Relaxed structures: Fm-3m Al(100) on Pnma SrZrO3(001)

6 cells of Al(100) on 1 of SrZrO3(001), with [011] along [100]; the film is strained by +3.6% and −2.8% in the plane and −0.2% along its normal. The learned potential PET-MAD placed the film on the substrate, for up to three pairs of terminations. DFT then relaxed up to 6 Å on each side of the interface, with the rest of the substrate held and the rest of the film rigid, and the same atoms of each slab alone.

The interface (36 Al, 42 O, 14 Sr and 14 Zr atoms), relaxed in r2SCAN+rVV10:
106
Lattice="5.8258 0 0 0 8.203 0 0 0 44.8" pbc="T T F"
O 1.919 0.054 6.853
O 1.92 4.051 6.853
O 5.608 6.154 7.356
Sr 3.055 6.155 7.565
Sr 3.083 2.054 7.727
O 5.647 2.052 7.801
Zr 0.242 4.15 7.796
Zr 0.242 8.158 7.795
O 4.127 4.293 8.948
O 4.128 8.012 8.949
O 1.122 4.355 9.55
O 1.123 7.947 9.547
O 2.739 2.052 10.22
Zr 2.95 0.008 10.62
Zr 2.95 4.094 10.621
Sr 0.183 2.052 10.681
Sr 5.63 6.154 10.654
O 3.033 6.153 11.03
O 4.588 0.313 11.873
O 4.588 3.789 11.873
O 1.675 0.313 12.309
O 1.675 3.789 12.309
O 0.107 6.152 13.116
Zr 0 0 13.536
Sr 3.091 2.051 13.501
Zr 0 4.102 13.536
Sr 2.735 6.152 13.572
O 5.718 2.051 13.957
O 4.151 4.414 14.764
O 4.151 7.89 14.764
O 1.238 4.414 15.2
O 1.238 7.89 15.2
O 2.806 2.051 16.007
Zr 2.913 0 16.427
Zr 2.913 4.102 16.427
Sr 5.648 6.152 16.392
Sr 0.178 2.051 16.463
O 3.02 6.152 16.848
O 4.588 0.313 17.655
O 4.588 3.789 17.655
O 1.675 0.313 18.091
O 1.675 3.789 18.091
O 0.107 6.152 18.898
Zr 0 0 19.318
Sr 3.091 2.051 19.283
Zr 0 4.102 19.318
Sr 2.735 6.152 19.354
O 5.718 2.051 19.739
O 4.151 4.414 20.546
O 4.151 7.89 20.546
O 1.244 4.412 20.977
O 1.244 7.893 20.977
O 2.788 2.051 21.779
Sr 5.631 6.152 22.115
Zr 2.906 0.008 22.217
Sr 0.199 2.051 22.224
Zr 2.906 4.094 22.217
O 3.05 6.152 22.59
O 4.62 0.356 23.4
O 4.62 3.746 23.4
O 1.674 0.29 23.894
O 1.674 3.812 23.894
O 0.138 6.153 24.59
Sr 2.66 6.153 25.049
Sr 3.047 2.051 25.114
Zr 5.748 4.149 25.073
Zr 5.748 8.157 25.073
O 5.809 2.051 25.596
O 3.994 4.387 26.047
O 3.993 7.92 26.047
Al 0.35 2.052 27.488
Al 3.846 4.699 27.821
Al 3.845 7.609 27.821
Al 1.03 4.685 27.976
Al 1.03 7.622 27.976
Al 3.317 2.053 28.273
Al 5.206 6.154 29.82
Al 5.185 0.692 29.913
Al 5.185 3.414 29.913
Al 2.318 6.154 29.966
Al 2.185 0.665 30.137
Al 2.186 3.441 30.137
Al 0.76 2.053 32.04
Al 3.724 2.053 32.036
Al 0.76 4.806 32.014
Al 3.731 4.788 31.978
Al 0.76 7.503 32.014
Al 3.731 7.521 31.977
Al 2.248 0.686 33.977
Al 5.161 0.686 33.977
Al 2.248 3.42 33.977
Al 5.161 3.42 33.977
Al 2.248 6.155 33.977
Al 5.161 6.155 33.977
Al 0.791 2.05 35.983
Al 3.704 2.05 35.983
Al 0.791 4.785 35.983
Al 3.704 4.785 35.983
Al 0.791 7.519 35.983
Al 3.704 7.519 35.983
Al 2.247 0.684 38.007
Al 5.16 0.684 38.007
Al 2.247 3.418 38.007
Al 5.16 3.418 38.007
Al 2.247 6.152 38.007
Al 5.16 6.152 38.007

The slab of Pnma SrZrO3(001) alone (42 O, 14 Sr and 14 Zr atoms), relaxed in r2SCAN+rVV10:
70
Lattice="5.8258 0 0 0 8.203 0 0 0 33.6" pbc="T T F"
O 1.919 0.054 7.229
O 1.92 4.051 7.228
O 5.608 6.154 7.731
Sr 3.055 6.155 7.94
Sr 3.083 2.054 8.102
O 5.647 2.052 8.177
Zr 0.242 4.15 8.171
Zr 0.242 8.158 8.17
O 4.127 4.293 9.323
O 4.128 8.012 9.324
O 1.122 4.355 9.925
O 1.123 7.947 9.922
O 2.739 2.052 10.595
Zr 2.95 0.008 10.995
Zr 2.95 4.094 10.996
Sr 5.63 6.154 11.029
Sr 0.183 2.052 11.057
O 3.033 6.153 11.405
O 4.588 0.313 12.248
O 4.588 3.789 12.248
O 1.675 0.313 12.684
O 1.675 3.789 12.684
O 0.107 6.152 13.491
Zr 0 0 13.912
Sr 3.091 2.051 13.876
Zr 0 4.102 13.912
Sr 2.735 6.152 13.947
O 5.718 2.051 14.332
O 4.151 4.414 15.139
O 4.151 7.89 15.139
O 1.238 4.414 15.575
O 1.238 7.89 15.575
O 2.806 2.051 16.382
Zr 2.913 0 16.803
Sr 0.178 2.051 16.838
Zr 2.913 4.102 16.803
Sr 5.648 6.152 16.767
O 3.02 6.152 17.223
O 4.588 0.313 18.03
O 4.588 3.789 18.03
O 1.675 0.313 18.466
O 1.675 3.789 18.466
O 0.107 6.152 19.273
Zr 0 0 19.694
Sr 3.091 2.051 19.658
Zr 0 4.102 19.694
Sr 2.735 6.152 19.729
O 5.718 2.051 20.114
O 4.151 4.414 20.921
O 4.151 7.89 20.921
O 1.256 4.425 21.353
O 1.256 7.879 21.353
O 2.8 2.051 22.202
Sr 5.653 6.152 22.548
Sr 0.209 2.051 22.574
Zr 2.886 4.108 22.609
Zr 2.886 8.196 22.609
O 3.099 6.152 23.02
O 4.715 0.257 23.676
O 4.715 3.843 23.676
O 1.702 0.191 24.283
O 1.702 3.91 24.283
Zr 5.59 0.048 25.428
Zr 5.59 4.053 25.429
O 0.177 6.152 25.419
Sr 2.746 6.152 25.503
Sr 2.764 2.051 25.693
O 0.227 2.05 25.879
O 3.916 4.151 26.375
O 3.916 8.153 26.375

The strained slab of Fm-3m Al(100) alone (36 Al atoms), relaxed in r2SCAN+rVV10:
36
Lattice="5.8258 0 0 0 8.203 0 0 0 24" pbc="T T F"
Al 0.792 2.056 6.974
Al 3.705 2.056 6.974
Al 0.792 4.79 6.974
Al 3.705 4.79 6.974
Al 0.792 7.524 6.974
Al 3.705 7.524 6.974
Al 2.249 0.689 9.024
Al 5.162 0.689 9.024
Al 2.249 3.423 9.024
Al 5.162 3.423 9.024
Al 2.249 6.157 9.024
Al 5.162 6.157 9.024
Al 0.793 2.057 11.048
Al 3.705 2.057 11.048
Al 0.793 4.791 11.048
Al 3.705 4.791 11.048
Al 0.793 7.525 11.048
Al 3.705 7.525 11.048
Al 2.249 0.69 13.006
Al 5.162 0.69 13.006
Al 2.249 3.424 13.006
Al 5.162 3.424 13.006
Al 2.249 6.158 13.006
Al 5.162 6.158 13.006
Al 0.792 2.054 15.012
Al 3.705 2.054 15.012
Al 0.792 4.788 15.012
Al 3.705 4.788 15.012
Al 0.792 7.523 15.012
Al 3.705 7.523 15.012
Al 2.248 0.687 17.036
Al 5.161 0.687 17.036
Al 2.248 3.421 17.036
Al 5.161 3.421 17.036
Al 2.248 6.156 17.036
Al 5.161 6.156 17.036

The interface (36 Al, 42 O, 14 Sr and 14 Zr atoms), relaxed in r2SCAN+rVV10:
106
Lattice="5.8258 0 0 0 8.203 0 0 0 44.8" pbc="T T F"
O 3.853 0.058 6.788
O 1.856 3.995 6.911
O 0.119 6.17 7.464
Sr 2.794 6.202 7.745
Sr 2.951 2.092 7.837
Zr 5.497 8.143 7.813
Zr 0.204 4.144 7.902
O 5.69 2.047 8.026
O 4.084 4.371 8.988
O 1.447 8.005 9.252
O 4.395 7.757 9.377
O 1.12 4.295 9.647
O 2.854 2.05 10.342
Sr 0.147 2.05 10.737
Zr 2.958 4.105 10.728
Sr 5.743 6.191 10.742
Zr 2.89 8.201 10.742
O 2.907 6.142 11.163
O 4.588 0.313 11.973
O 4.588 3.789 11.973
O 1.675 0.313 12.409
O 1.675 3.789 12.409
O 0.107 6.152 13.216
Zr 0 0 13.636
Sr 3.091 2.051 13.601
Zr 0 4.102 13.636
Sr 2.735 6.152 13.672
O 5.718 2.051 14.057
O 4.151 4.414 14.864
O 4.151 7.89 14.864
O 1.238 4.414 15.3
O 1.238 7.89 15.3
O 2.806 2.051 16.107
Zr 2.913 0 16.527
Zr 2.913 4.102 16.527
Sr 5.648 6.152 16.492
Sr 0.178 2.051 16.563
O 3.02 6.152 16.948
O 4.588 0.313 17.755
O 4.588 3.789 17.755
O 1.675 0.313 18.191
O 1.675 3.789 18.191
O 0.107 6.152 18.998
Zr 0 0 19.418
Sr 3.091 2.051 19.383
Zr 0 4.102 19.418
Sr 2.735 6.152 19.454
O 5.718 2.051 19.839
O 4.151 4.414 20.646
O 4.151 7.89 20.646
O 1.238 4.339 21.089
O 1.236 7.926 21.061
O 2.956 2.033 21.976
Zr 2.929 4.1 22.29
Sr 5.697 6.148 22.299
Zr 2.889 8.173 22.303
Sr 0.113 2.027 22.401
O 2.915 6.139 22.604
O 4.721 4.029 23.402
O 4.341 0.028 23.832
O 1.526 0.265 23.856
O 1.818 3.868 24.049
O 0.246 6.162 24.809
O 5.694 2.045 25.06
Zr 0.01 4.095 25.13
Sr 2.87 6.11 25.101
Sr 3.044 2.038 25.173
Zr 0.057 0.006 25.25
O 4.074 4.212 26.162
O 1.577 0.135 26.746
Al 4.303 4.215 27.937
Al 1.332 4.219 27.997
Al 1.529 1.488 28.075
Al 1.527 6.965 28.059
Al 4.468 7.007 28.051
Al 4.446 1.482 28.197
Al 2.956 5.579 30.007
Al 0.09 0.114 30.088
Al 2.962 0.113 30.072
Al 0.047 2.864 30.09
Al 2.942 2.874 30.053
Al 0.031 5.584 30.052
Al 1.506 1.49 32.069
Al 4.411 1.489 32.073
Al 1.516 4.228 32.089
Al 4.413 4.222 32.056
Al 1.501 6.948 32.066
Al 4.408 6.951 32.065
Al 0.044 0.119 34.032
Al 2.957 0.119 34.032
Al 0.044 2.854 34.032
Al 2.957 2.854 34.032
Al 0.044 5.588 34.032
Al 2.957 5.588 34.032
Al 1.5 1.484 36.038
Al 4.413 1.484 36.038
Al 1.5 4.218 36.038
Al 4.413 4.218 36.038
Al 1.5 6.952 36.038
Al 4.413 6.952 36.038
Al 0.043 0.117 38.062
Al 2.956 0.117 38.062
Al 0.043 2.851 38.062
Al 2.956 2.851 38.062
Al 0.043 5.586 38.062
Al 2.956 5.586 38.062

The slab of Pnma SrZrO3(001) alone (42 O, 14 Sr and 14 Zr atoms), relaxed in r2SCAN+rVV10:
70
Lattice="5.8258 0 0 0 8.203 0 0 0 33.6" pbc="T T F"
O 3.853 0.058 7.078
O 1.856 3.995 7.202
O 0.119 6.17 7.754
Sr 2.794 6.202 8.036
Sr 2.951 2.092 8.128
Zr 5.497 8.143 8.103
Zr 0.204 4.144 8.192
O 5.69 2.047 8.316
O 4.084 4.371 9.278
O 1.447 8.005 9.542
O 4.395 7.757 9.668
O 1.12 4.295 9.938
O 2.854 2.05 10.633
Sr 0.147 2.05 11.027
Zr 2.958 4.105 11.019
Sr 5.743 6.191 11.033
Zr 2.89 8.201 11.032
O 2.907 6.142 11.454
O 4.588 0.313 12.263
O 4.588 3.789 12.263
O 1.675 0.313 12.7
O 1.675 3.789 12.7
O 0.107 6.152 13.506
Zr 0 0 13.927
Sr 3.091 2.051 13.891
Zr 0 4.102 13.927
Sr 2.735 6.152 13.963
O 5.718 2.051 14.347
O 4.151 4.414 15.154
O 4.151 7.89 15.154
O 1.238 4.414 15.591
O 1.238 7.89 15.591
O 2.806 2.051 16.397
Zr 2.913 0 16.818
Zr 2.913 4.102 16.818
Sr 5.648 6.152 16.782
Sr 0.178 2.051 16.854
O 3.02 6.152 17.238
O 4.588 0.313 18.045
O 4.588 3.789 18.045
O 1.675 0.313 18.482
O 1.675 3.789 18.482
O 0.107 6.152 19.288
Zr 0 0 19.709
Sr 3.091 2.051 19.673
Zr 0 4.102 19.709
Sr 2.735 6.152 19.744
O 5.718 2.051 20.129
O 4.151 4.414 20.936
O 4.151 7.89 20.936
O 1.278 7.848 21.295
O 1.218 4.372 21.404
O 2.937 2.055 22.195
Sr 0.068 2.053 22.6
Zr 2.868 4.099 22.614
Sr 5.691 6.165 22.611
Zr 2.925 8.202 22.588
O 2.954 6.147 22.994
O 4.695 3.918 23.713
O 1.367 0.405 23.907
O 4.334 0.17 24.114
O 1.73 3.823 24.351
O 0.124 6.153 25.327
Zr 0.312 0.059 25.516
Zr 5.615 4.066 25.457
Sr 2.876 6.119 25.49
Sr 3.03 2.008 25.588
O 5.699 2.03 25.868
O 3.964 4.209 26.44
O 1.965 8.156 26.517
